Relaxed crystal structures

Ag2ZnSiO4 (Pc), relaxed in r2SCAN:
{"group": "Pc", "cell": {"a": 5.467, "b": 5.456, "c": 8.774, "beta": 127.51}, "sites": [["Ag", "2a", 0, 0.1995, 0], ["Ag", "2a", 0.2197, 0.2981, 0.7356], ["Zn", "2a", 0.4809, 0.1914, 0.4924], ["Si", "2a", 0.7343, 0.3115, 0.2442], ["O", "2a", 0.0648, 0.2894, 0.2816], ["O", "2a", 0.4742, 0.1536, 0.0517], ["O", "2a", 0.6248, 0.4017, 0.7112], ["O", "2a", 0.7692, 0.2069, 0.4313]]}
